Relaxed point defects in Mg7Zn2As2Te6 (P-3m1)

Each is one defect in a periodic cell, named by the atoms that it adds and removes. Nearby atoms may have rearranged, and its site needn't be the most stable one. Unless it was free, the lattice is the bulk crystal's, which may come from another functional.

One Te vacancy (As14Mg49Te41Zn14), relaxed in r2SCAN+rVV10:
118
Lattice="8.2897 7.1791 0 -6.2173 -17.9477 0 -2.0724 3.5895 -27.1934" pbc="T T T"
Zn -4.118 -9.543 -26.398
Zn 0.013 4.805 -26.389
Zn -1.992 -6.013 -26.285
Zn 0.009 -2.381 -26.32
Zn -2.062 1.273 -26.251
Zn 2.068 1.288 -26.311
Zn 4.164 4.818 -26.339
As -2.103 -8.38 -25.494
As -4.085 -4.764 -25.486
As -2.064 -1.165 -25.451
As 2.087 -1.129 -25.505
As 2.064 5.998 -25.46
As 0.049 -4.771 -25.428
As 0.012 2.473 -25.372
Mg -6.186 -10.633 -24.056
Mg 2.198 3.58 -24.009
Mg -4.08 -7.212 -23.933
Mg -2.059 -3.567 -23.909
Mg 0.005 -0.02 -23.918
Mg 4.163 7.289 -23.911
Mg -7.483 -13.778 -23.341
Te -4.198 -9.638 -22.173
Te -2.029 -6.018 -22.189
Te 0.028 -2.459 -22.181
Te 2.078 1.217 -22.212
Te -2.011 1.252 -22.183
Te 4.111 4.81 -22.199
Mg -6.287 -11.602 -20.982
Mg -4.192 -7.238 -20.453
Mg -2.102 -3.637 -20.485
Mg 0.006 -0.059 -20.467
Mg 4.159 7.19 -20.477
Mg -0.113 -7.269 -20.365
Mg 2.137 3.502 -20.44
Te -4.213 -12.017 -18.876
Te 0.005 -4.83 -18.814
Te -2.092 -1.23 -18.762
Te -0.01 2.392 -18.796
Te -2.132 -8.426 -18.709
Te 2.045 -1.21 -18.739
Te 4.148 2.357 -18.734
Mg 2.058 -3.597 -17.144
Mg 0.029 -0.017 -17.052
Mg 2.046 3.595 -17.051
Mg -2.078 -10.809 -17.034
Mg -4.245 -7.2 -17.02
Mg -0.017 -7.183 -17.029
Mg -2.09 -3.596 -17.033
Te -6.235 -13.157 -15.339
Te -4.169 -9.605 -15.338
Te -2.095 -5.993 -15.333
Te -0.013 -2.414 -15.337
Te 2.044 1.218 -15.284
Te 4.116 4.78 -15.329
Te 6.213 8.364 -15.336
Mg -2.09 -10.767 -13.605
Mg -0.013 -7.184 -13.608
Mg -2.078 -3.601 -13.605
Mg 2.054 -3.597 -13.621
Mg -0.024 -0.011 -13.604
Mg 4.127 -0.01 -13.604
Mg 2.042 3.597 -13.59
Te -6.24 -15.556 -11.873
Te -4.161 -11.965 -11.878
Te -2.088 -8.378 -11.888
Te -0.012 -4.791 -11.881
Te 2.056 -1.203 -11.887
Te 4.134 2.393 -11.881
Te 6.199 5.977 -11.886
Mg -2.085 -10.768 -10.159
Mg -0.012 -7.179 -10.157
Mg -2.086 -3.594 -10.16
Mg 2.058 -3.589 -10.161
Mg -0.015 -0.001 -10.16
Mg 4.129 0.001 -10.162
Mg 2.059 3.591 -10.157
Te -4.156 -9.567 -8.439
Te -0.014 -9.571 -8.434
Te -2.08 -5.985 -8.435
Te 2.061 -5.976 -8.432
Te -0.014 -2.391 -8.439
Te 2.059 1.199 -8.442
Te 4.135 4.79 -8.434
Mg -4.156 -14.351 -6.715
Mg -2.085 -10.764 -6.713
Mg -0.007 -7.172 -6.71
Mg 2.059 -3.581 -6.712
Mg -0.011 0.004 -6.715
Mg 4.133 0.003 -6.717
Mg 6.209 3.588 -6.714
Te -4.161 -11.943 -4.991
Te -2.075 -8.371 -4.983
Te 2.062 -8.37 -4.997
Te -0.007 -4.776 -4.979
Te 2.061 -1.189 -4.998
Te 4.137 2.391 -5.009
Te 6.211 5.985 -4.989
Mg -4.157 -14.338 -3.287
Mg -2.074 -10.758 -3.263
Mg 0.002 -7.177 -3.251
Mg -0.017 -0.002 -3.259
Mg 4.143 0.002 -3.269
Mg 6.206 3.59 -3.266
Mg 2.053 -3.558 -3.248
As -2.109 -13.171 -1.76
As 0.017 -9.564 -1.671
As -2.073 -5.953 -1.697
As 2.062 -5.974 -1.689
As 4.133 -2.356 -1.679
As 2.071 1.208 -1.74
As 0.015 -2.361 -1.649
Zn -4.152 -11.941 -0.855
Zn -0.039 -11.981 -0.844
Zn -2.051 -8.358 -0.839
Zn 2.095 -8.364 -0.829
Zn 0.004 -4.751 -0.811
Zn 2.068 -1.147 -0.789
Zn 4.13 2.402 -0.835
